Relaxed structures: amorphous Ge33Te47Se20

A learned potential made each cell by melting and quenching, and DFT then relaxed it at 0 K.

A cell of the glass, with its volume free (33 Ge, 20 Se and 47 Te atoms), relaxed in r2SCAN+rVV10:
100
Lattice="14.899 0 0 0 14.899 0 0 0 14.899" pbc="T T T"
Ge 7.651 11.211 0.007
Se 2.226 10.962 0.346
Ge 13.593 14.222 0.547
Te 2.607 3.817 0.568
Te 6.301 5.862 0.723
Se 13.402 8.307 0.682
Ge 4.303 11.858 1.089
Te 13.505 2.627 1.394
Te 5.204 1.103 1.531
Te 0.703 5.575 1.53
Ge 11.41 7.287 1.503
Ge 1.148 1.915 1.624
Te 9.564 9.098 1.642
Te 7.472 2.669 1.854
Te 5.848 9.973 2.122
Te 10.649 14.362 2.433
Se 3.462 13.353 2.746
Te 7.995 6.752 2.783
Te 2.129 7.385 3.066
Te 14.479 13.102 3.216
Te 13.31 10.568 3.37
Te 7.534 12.6 3.473
Se 10.386 3.482 3.632
Ge 8.409 0.271 3.832
Ge 4.14 1.88 3.785
Ge 12.75 3.264 3.821
Se 1.761 1.551 3.918
Ge 6.827 4.43 3.859
Te 11.558 7.199 4.113
Se 4.433 4.209 4.172
Ge 12.374 14.264 4.314
Ge 5.196 13.099 4.425
Te 2.141 10.398 4.848
Te 13.639 5.498 4.899
Ge 1.714 5.572 4.986
Te 13.449 1.444 5.486
Te 5.2 0.479 5.703
Te 9.762 10.034 5.729
Ge 9.626 2.81 5.834
Ge 12.252 10.818 5.768
Ge 4.364 11.285 5.934
Se 7.418 3.614 6.038
Se 9.499 0.49 6.11
Te 6.129 9.34 6.278
Se 11.928 13.097 6.346
Te 0.68 11.854 6.7
Te 2.158 7.29 6.953
Se 8.601 6.548 7.338
Se 11.172 3.435 7.549
Te 13.928 9.822 7.548
Te 2.478 2.949 7.764
Ge 9.852 8.538 7.842
Se 11.939 7.414 8.232
Te 3.551 12.325 8.166
Ge 10.445 5.511 8.439
Te 5.396 5.865 8.368
Ge 2.844 5.381 8.579
Ge 6.535 10.076 8.764
Te 6.25 12.669 8.823
Te 14.025 0.602 8.882
Se 13.957 4.713 8.883
Se 7.608 2.697 9.31
Ge 0.404 2.817 9.321
Te 10.08 14.471 9.592
Te 8.897 9.775 9.906
Te 4.688 8.769 10.119
Ge 6.487 4.544 10.327
Ge 14.785 6.564 10.304
Se 12.911 11.96 10.506
Se 2.193 5.727 10.818
Ge 8.988 1.545 10.914
Ge 10.296 5.327 10.947
Ge 14.765 0.267 11.349
Te 1.719 13.293 11.515
Te 7.948 6.326 11.64
Te 4.407 11.137 11.641
Ge 11.398 13.473 11.665
Te 1.163 2.477 11.811
Te 10.938 2.995 11.873
Se 0.763 9.421 11.933
Te 11.579 9.078 12.132
Ge 14.721 11.633 12.066
Te 5.062 1.215 12.155
Te 5.028 3.941 12.449
Te 13.94 5.362 12.724
Ge 11.615 6.566 12.67
Se 12.805 0.204 12.811
Te 7.634 0.722 13.022
Ge 2.794 9.854 13.204
Se 7.194 9.383 13.3
Te 9.902 12.519 13.645
Ge 7.851 4.432 13.802
Se 3.596 7.684 13.787
Te 5.695 13.067 14.21
Ge 0.314 7.26 14.261
Ge 11.415 10.386 14.527
Te 13.903 11.631 14.538
Te 10.607 5.303 14.819
Ge 5.694 8.375 14.812
Te 1.33 14.831 14.893

A cell of the glass, with its volume free (33 Ge, 20 Se and 47 Te atoms), relaxed in r2SCAN+rVV10:
100
Lattice="14.9446 0 0 0 14.9446 0 0 0 14.9446" pbc="T T T"
Se 14.593 11.125 0.436
Te 7.904 1.042 0.626
Te 12.059 8.244 0.637
Se 1.167 0.933 0.742
Se 12.326 1.766 0.714
Ge 13.922 14.926 0.825
Se 7.063 11.052 0.964
Te 10.659 12.182 1.303
Te 3.931 13.29 1.33
Te 0.417 4.477 1.522
Te 7.682 4.008 1.559
Ge 5.316 9.332 1.591
Ge 12.629 10.548 1.674
Te 9.684 7.959 2.137
Ge 8.96 10.452 2.174
Te 2.959 6.897 2.396
Ge 13.26 3.126 2.458
Ge 2.284 14.846 2.591
Ge 4.131 11.213 2.936
Te 13.325 13.744 3.034
Te 6.941 14.831 2.987
Ge 0.288 6.818 3.062
Te 11.577 4.934 3.224
Te 6.661 8.001 3.567
Te 3.447 1.949 3.787
Ge 1.303 3.443 3.82
Te 1.672 10.869 3.772
Ge 0.783 13.309 3.874
Se 12.823 9.927 4.027
Se 14.388 1.988 4.229
Ge 9.303 13.914 4.196
Te 7.764 2.445 4.315
Te 8.812 11.235 4.76
Se 5.567 11.806 4.862
Te 1.262 5.527 5.302
Te 11.561 11.675 5.346
Se 8.78 4.837 5.447
Ge 5.602 9.477 5.413
Te 11.196 1.751 5.899
Ge 11.274 4.58 5.936
Te 10.561 7.984 6.211
Te 3.317 8.757 6.342
Te 0.153 13.812 6.312
Te 5.133 5.382 6.413
Ge 8.61 1.391 6.515
Se 8.26 14.041 6.497
Te 2.653 13.065 7.268
Ge 7.385 4.662 7.41
Te 14.772 9.176 7.355
Se 6.647 9.289 7.621
Ge 8.783 8.223 8.131
Ge 12.382 8.44 8.063
Ge 4.778 7.372 8.194
Te 3.186 0.632 8.317
Se 7.533 2.424 8.336
Te 14.549 2.4 8.258
Ge 12.075 1.542 8.351
Te 5.617 12.915 8.899
Te 11.827 13.997 8.862
Se 12.396 6.425 9.349
Se 11.835 10.359 9.315
Te 8.24 6.07 9.43
Se 1.63 6.368 9.523
Ge 0.989 0.809 9.831
Ge 0.739 8.568 9.751
Se 2.554 10.125 9.933
Te 10.747 3.026 10.029
Ge 9.716 9.593 10.021
Se 8.804 11.742 10.392
Te 0.275 13.256 10.353
Te 4.93 4.81 10.732
Ge 4.165 14.303 10.696
Ge 6.474 11.493 10.868
Ge 13.27 3.345 11.02
Se 5.671 1.277 11.103
Se 6.091 9.168 11.2
Ge 3.098 6.526 11.399
Ge 11.637 14.61 11.422
Ge 12.306 7.26 11.592
Ge 3.739 8.945 11.62
Te 9.322 0.746 11.909
Te 14.323 8.914 11.95
Te 1.541 2.189 11.984
Ge 4.071 2.728 12.015
Se 13.322 1.126 12.225
Te 9.945 8.234 12.216
Te 8.138 4.228 12.596
Te 12.007 12.352 12.627
Te 1.407 13.156 12.798
Te 5.8 12.835 13.034
Te 12.471 5.132 13.139
Se 1.939 5.898 13.363
Te 8.42 13.576 13.693
Te 2.978 9.78 13.963
Ge 14.038 13.071 14.074
Te 5.817 7.049 14.241
Ge 6.266 4.515 14.398
Te 4.268 2.904 14.597
Te 9.996 4.654 14.703
Ge 3.271 7.289 14.797

A cell of the glass, with its volume free (33 Ge, 20 Se and 47 Te atoms), relaxed in r2SCAN+rVV10:
100
Lattice="14.818 0 0 0 14.818 0 0 0 14.818" pbc="T T T"
Ge 10.937 12.096 0.169
Ge 4.541 12.581 0.158
Ge 8.156 14.681 0.182
Se 10.865 5.711 0.709
Ge 10.816 2.389 0.983
Te 8.321 3.227 1.051
Te 13.375 6.011 1.134
Se 2.58 13.666 1.287
Te 0.418 1.819 1.35
Te 1.369 9.478 1.455
Te 10.625 14.639 1.504
Ge 13.653 9.96 1.57
Se 4.388 2.311 1.786
Se 6.74 8.354 1.764
Te 1.991 5.826 1.962
Te 4.724 9.809 2.349
Ge 2.312 3.287 2.441
Ge 9.943 8.595 2.442
Te 13.563 12.312 2.686
Ge 3.819 0.196 2.795
Te 6.168 13.863 2.836
Te 9.224 11.242 2.97
Te 12.489 8.497 3.39
Te 11.7 2.537 3.464
Ge 8.348 3.716 3.631
Se 6.196 4.814 3.608
Ge 6.607 7.133 3.843
Ge 5.448 11.626 4.154
Ge 11.43 11.908 4.225
Ge 8.716 14.359 4.274
Te 12.285 5.014 4.535
Te 2.889 11.966 4.708
Ge 2.775 0.832 5.037
Te 2.478 3.422 5.034
Te 8.97 7.759 4.973
Ge 9.746 5.249 5.096
Se 7.887 1.871 5.168
Te 4.587 7.976 5.26
Te 11.377 14.282 5.44
Te 0.306 14.794 5.362
Se 0.463 9.132 6.129
Ge 7.027 11.013 6.137
Se 7.744 13.409 6.427
Ge 10.105 2.28 6.484
Te 11.385 10.533 6.517
Se 4.35 0.308 6.747
Te 14.022 11.262 6.841
Te 13.531 3.141 6.974
Ge 3.697 12.832 7.027
Te 5.336 6.114 7.216
Se 9.37 4.547 7.298
Se 12.235 7.06 7.623
Ge 10.038 13.164 7.578
Se 5.317 11.38 7.908
Ge 14.39 8.04 8.022
Ge 0.275 14.661 7.983
Ge 13.165 5.106 8.636
Te 7.005 7.86 8.606
Te 9.266 0.911 8.704
Te 0.926 5.902 8.755
Te 1.884 12.819 8.905
Te 0.582 2.221 8.961
Te 12.918 13.496 9.076
Te 2.988 9.287 9.385
Se 14.458 9.41 9.937
Te 11.679 0.968 10.05
Te 11.287 10.117 10.118
Te 8.581 10.525 10.282
Ge 5.078 8.178 10.373
Se 6.386 13.701 10.373
Te 3.668 2.168 10.612
Se 12.24 4.525 10.753
Ge 1.387 7.767 10.832
Te 6.32 2.962 10.87
Te 4.184 5.752 10.891
Te 8.681 6.155 11.288
Ge 4.019 14.089 11.273
Ge 6.879 0.644 11.833
Ge 9.735 13.36 11.787
Te 0.703 0.487 11.891
Ge 13.196 11.543 11.941
Ge 8.04 8.601 11.967
Te 12.721 6.7 12.108
Se 5.767 9.169 12.417
Te 0.776 4.23 12.697
Se 9.097 0.894 12.793
Te 2.956 11.667 12.894
Se 11.941 13.436 13.03
Ge 2.606 2.081 13.197
Ge 10.364 6.656 13.29
Te 0.606 12.965 13.486
Te 4.68 5.426 13.57
Te 1.392 8.353 13.647
Te 5.094 0.29 13.736
Se 12.128 2.636 13.8
Te 8.395 12.121 13.913
Se 9.286 8.707 13.971
Te 12.56 9.722 14.025
Ge 2.207 5.927 14.171
Ge 14.023 3.709 14.796

A cell of the glass, with its volume free (33 Ge, 20 Se and 47 Te atoms), relaxed in r2SCAN+rVV10:
100
Lattice="14.8339 0 0 0 14.8339 0 0 0 14.8339" pbc="T T T"
Ge 12.798 5.709 0.103
Te 2.119 5.353 0.615
Te 4.85 2.228 0.848
Ge 4.683 7.548 0.773
Te 14.475 3.967 1.05
Te 6.677 9.483 0.962
Ge 3.113 11.391 0.952
Te 6.323 13.437 1.095
Ge 11.821 7.563 1.332
Ge 10.74 3.322 1.473
Te 12.543 1.395 1.572
Te 8.43 2.167 1.634
Te 10.044 11.211 2
Ge 3.011 3.476 2.173
Te 1.1 12.791 2.264
Te 2.763 9.048 2.388
Ge 4.831 0.211 2.523
Te 13.692 8.889 2.543
Se 1.305 1.875 2.723
Se 9.94 6.972 2.669
Ge 2.467 14.706 3.399
Ge 10.251 4.767 3.511
Te 6.712 8.154 3.734
Ge 11.879 10.351 3.673
Te 7.67 4.279 3.849
Te 9.681 0.752 3.871
Te 8.531 12.179 4.092
Te 4.093 4.507 4.303
Ge 4.401 9.255 4.451
Te 6.157 0.748 4.738
Te 13.074 12.429 4.705
Te 0.128 5.47 4.819
Se 4.626 11.608 4.83
Ge 0.977 11.651 4.794
Te 13.372 1.625 5.112
Ge 8.255 9.837 5.186
Te 3.925 2.119 5.674
Te 10.732 9.084 5.708
Te 1.834 14.066 5.809
Ge 8.87 2.34 5.887
Te 11.149 4.183 6.014
Se 7.432 5.843 6.115
Se 3.707 8.067 6.331
Te 0.486 3.244 6.403
Te 14.017 7.158 6.789
Te 9.994 14.739 6.914
Ge 5.294 11.549 7.145
Ge 11.752 11.788 7.06
Ge 12.365 0.799 7.347
Ge 2.003 9.669 7.399
Ge 9.248 5.322 7.52
Te 7.277 9.904 7.57
Te 2.858 4.936 7.769
Se 13.68 13.705 7.896
Te 6.114 13.909 7.947
Se 13.35 10.257 8.245
Ge 0.934 6.544 8.657
Se 3.644 11.11 8.7
Te 9.754 7.563 8.773
Te 6.462 2.615 8.903
Se 1.381 1.388 9.242
Se 12.457 2.366 9.156
Te 9.013 3.436 9.351
Se 1.838 8.448 9.59
Ge 1.96 3.636 9.857
Te 5.795 6.409 9.911
Se 10.16 10.871 9.99
Ge 12.532 11.224 10.244
Se 0.106 5.04 10.35
Te 11.778 6.551 10.393
Ge 6.529 13.192 10.45
Ge 13.573 13.533 10.395
Ge 14.124 1.198 10.451
Te 1.187 12.573 10.618
Te 10.251 14.789 10.614
Ge 5.533 4.072 10.908
Ge 8.906 12.6 11.115
Se 7.6 9.148 11.548
Se 3.386 3.525 11.766
Te 6.198 0.546 11.868
Se 13.687 9.993 11.91
Te 4.828 11.765 12.03
Ge 6.023 7.481 12.229
Ge 12.222 8.199 12.398
Te 14.406 2.461 12.724
Te 7.115 3.627 12.963
Te 10.146 0.873 13.196
Te 3.775 8.335 13.175
Ge 1.045 12.774 13.202
Se 13.992 6.826 13.251
Ge 6.929 10.571 13.338
Se 8.654 12.269 13.459
Te 13.279 13.175 13.684
Ge 4.99 13.891 13.672
Ge 12.676 0.859 13.84
Se 10.893 4.472 14.214
Te 7.234 6.156 14.15
Se 1.379 10.632 14.158
Te 2.554 14.72 14.193
Te 10.517 8.823 14.277

A cell of the glass, with its volume free (33 Ge, 20 Se and 47 Te atoms), relaxed in r2SCAN+rVV10:
100
Lattice="14.9431 0 0 0 14.9431 0 0 0 14.9431" pbc="T T T"
Ge 13.876 13.271 0.052
Te 1.922 9.424 0.327
Se 5.481 7.619 0.39
Te 8.711 5.285 0.606
Ge 6.228 0.921 0.75
Te 1.206 13.976 1.008
Te 5.154 11.635 1.501
Te 9.41 1.474 1.589
Ge 4.17 9.202 1.579
Te 5.457 3.497 1.691
Te 12.95 2.598 1.803
Ge 7.322 7.087 1.829
Ge 13.249 7.685 2.037
Se 13.283 10.088 2.102
Te 8.833 9.173 2.193
Te 12.379 13.419 2.174
Se 2.009 3.099 2.318
Te 0.61 6.398 2.295
Ge 8.075 3.746 2.687
Ge 1.267 9.232 2.976
Ge 14.825 13.571 3.209
Te 4.293 14.808 3.185
Te 8.05 12.797 3.413
Ge 0.042 2.448 3.482
Ge 3.954 2.455 3.56
Se 3.571 8.695 3.78
Te 6.631 6.105 4.121
Se 12.243 6.979 4.073
Ge 9.677 1.655 4.155
Se 10.53 3.86 4.532
Te 0.952 11.656 4.577
Ge 6.505 14.543 4.572
Se 0.202 0.425 4.749
Ge 14.431 6.194 4.678
Te 11.455 11.167 5.049
Se 11.242 0.122 5.121
Se 7.43 1.725 5.084
Ge 9.815 13.134 5.292
Te 14.522 3.838 5.695
Se 4.037 2.959 5.855
Ge 3.786 5.477 5.907
Se 5.521 11.14 5.861
Se 0.531 7.896 6.032
Ge 7.036 7.996 6.061
Ge 8.939 4.66 6.314
Te 9.7 7.347 6.655
Te 2.464 13.252 6.707
Ge 6.171 13.32 6.671
Te 3.461 10.763 7.332
Te 6.029 5.892 7.51
Te 8.599 13.17 7.633
Te 11.921 10.582 7.729
Te 14.474 11.832 7.81
Te 9.641 1.335 8.09
Ge 0.71 6.899 8.209
Te 10.636 4.004 8.377
Se 2.735 5.582 8.399
Te 4.645 14.337 8.45
Te 0.971 1.843 8.617
Te 13.543 5.441 8.634
Ge 4.337 7.566 8.823
Te 7.219 2.092 9.02
Te 13.491 0.763 9.346
Ge 9.34 7.475 9.331
Se 7.574 9.173 9.346
Te 0.79 8.868 9.954
Ge 14.431 13.313 9.961
Ge 8.937 5.03 10.252
Te 11.348 8.882 10.476
Te 10.558 13.363 10.555
Se 3.992 2.418 10.69
Ge 12.736 6.717 10.805
Ge 1.961 1.03 10.855
Se 5.04 6.742 11.06
Te 1.871 13.363 11.051
Te 6.352 13.586 11.232
Ge 7.633 0.895 11.312
Ge 6.515 8.547 11.414
Ge 2.214 4.292 11.691
Se 9.974 0.608 11.818
Ge 12.822 12.944 11.811
Te 10.964 5.212 12.042
Te 0.02 7.302 12.101
Te 13.348 3.213 12.276
Te 4.962 10.443 12.328
Te 0.967 2.093 13.016
Te 8.45 7.813 12.995
Ge 4.62 2.575 13.069
Te 7.241 2.595 13.333
Se 13.027 14.737 13.349
Te 14.001 11.052 13.412
Se 3.742 4.673 13.62
Te 7.718 13.434 13.748
Te 3.883 0.445 14.222
Ge 6.463 11.243 14.283
Se 10.264 11.376 14.333
Te 12.031 7.337 14.707
Ge 8.441 9.807 14.667
Te 13.858 4.364 14.785
Ge 12.086 9.934 14.937

A cell of the glass, with its volume free (33 Ge, 20 Se and 47 Te atoms), relaxed in r2SCAN+rVV10:
100
Lattice="14.7275 0 0 0 14.7275 0 0 0 14.7275" pbc="T T T"
Ge 12.942 1.386 0.076
Se 13.143 3.774 0.286
Te 0.177 9.799 0.286
Ge 0.941 7.121 0.356
Te 7.183 8.344 0.668
Te 5.277 0.032 0.908
Ge 2.571 0.862 0.968
Ge 5.015 6.889 1.069
Te 5.711 4.256 1.33
Te 10.69 10.383 1.27
Ge 4.131 12.342 1.284
Se 13.502 0.112 1.962
Ge 10.07 7.948 2.29
Te 1.798 12.912 2.307
Te 8.147 5.105 2.593
Te 9.477 14.601 2.551
Se 5.578 11.21 2.739
Te 12.382 6.768 3.049
Ge 12.471 11.41 3.133
Ge 8.939 11.745 3.164
Se 2.826 1.618 3.43
Ge 4.921 0.409 3.521
Te 3.481 4.366 3.535
Te 1.229 8.771 3.647
Te 4.486 7.213 3.676
Se 11.945 2.821 3.834
Ge 13.326 9.085 3.813
Ge 11.92 0.228 3.911
Ge 1.786 11.221 4.346
Ge 7.079 6.723 4.369
Ge 5.161 12.802 4.5
Se 6.501 1.821 4.582
Te 8.731 8.8 4.598
Te 0.565 5.053 4.812
Ge 8.258 0.194 4.85
Te 10.701 11.468 5.165
Se 14.517 12.146 5.317
Ge 13.567 3.233 5.601
Se 7.28 12.849 5.601
Ge 10.207 3.472 5.673
Se 14.385 1.065 6.133
Te 3.606 11.578 6.21
Se 7.044 5.233 6.258
Te 12.83 8.508 6.365
Te 9.919 0.847 6.675
Ge 0.746 7.282 6.84
Te 3.4 6.19 7.025
Te 6.457 9.168 7.045
Se 3.015 2.496 7.054
Se 12.114 4.202 7.189
Ge 14.121 10.634 7.162
Ge 1.076 1.541 8.01
Ge 7.344 6.887 7.967
Te 1.609 9.806 8.2
Se 12.878 12.198 8.429
Ge 4.295 8.246 8.487
Se 1.564 13.99 8.542
Ge 4.011 4.094 8.611
Te 9.912 6.763 8.705
Te 9.395 9.792 8.709
Te 5.786 0.369 8.785
Te 8.49 12.59 8.947
Te 8.627 3.129 9.127
Te 14.283 6.302 9.053
Ge 6.066 2.878 9.569
Ge 11.512 10.859 9.84
Ge 3.558 14.237 9.801
Te 4.196 11.709 9.869
Te 12.627 0.536 10.037
Te 14.479 2.555 10.023
Te 5.776 6.55 9.995
Te 2.539 4.366 10.739
Ge 6.621 11.983 10.744
Ge 9.287 5.112 10.772
Te 1.24 7.636 10.835
Te 12.816 9.114 11.22
Te 10.275 12.689 11.212
Se 11.517 4.409 11.391
Se 6.896 9.759 11.563
Se 0.76 12.262 11.605
Se 3.023 0.206 12.045
Ge 13.85 13.97 11.987
Te 6.135 3.036 12.184
Ge 3.592 2.539 12.265
Te 9.98 8.156 12.422
Te 6.888 13.903 12.511
Te 14.687 6.096 12.799
Ge 14.015 10.807 12.823
Te 8.008 6.196 12.853
Se 12.371 12.577 13.329
Se 0.064 0.94 13.358
Te 10.613 0.813 13.74
Ge 11.265 4.551 13.762
Te 3.373 7.067 13.832
Ge 6.38 10.34 13.83
Te 3.859 11.028 13.844
Te 8.054 12.254 14.403
Te 11.445 7.097 14.528
Te 9.274 3.066 14.566
Te 2.855 3.357 14.656
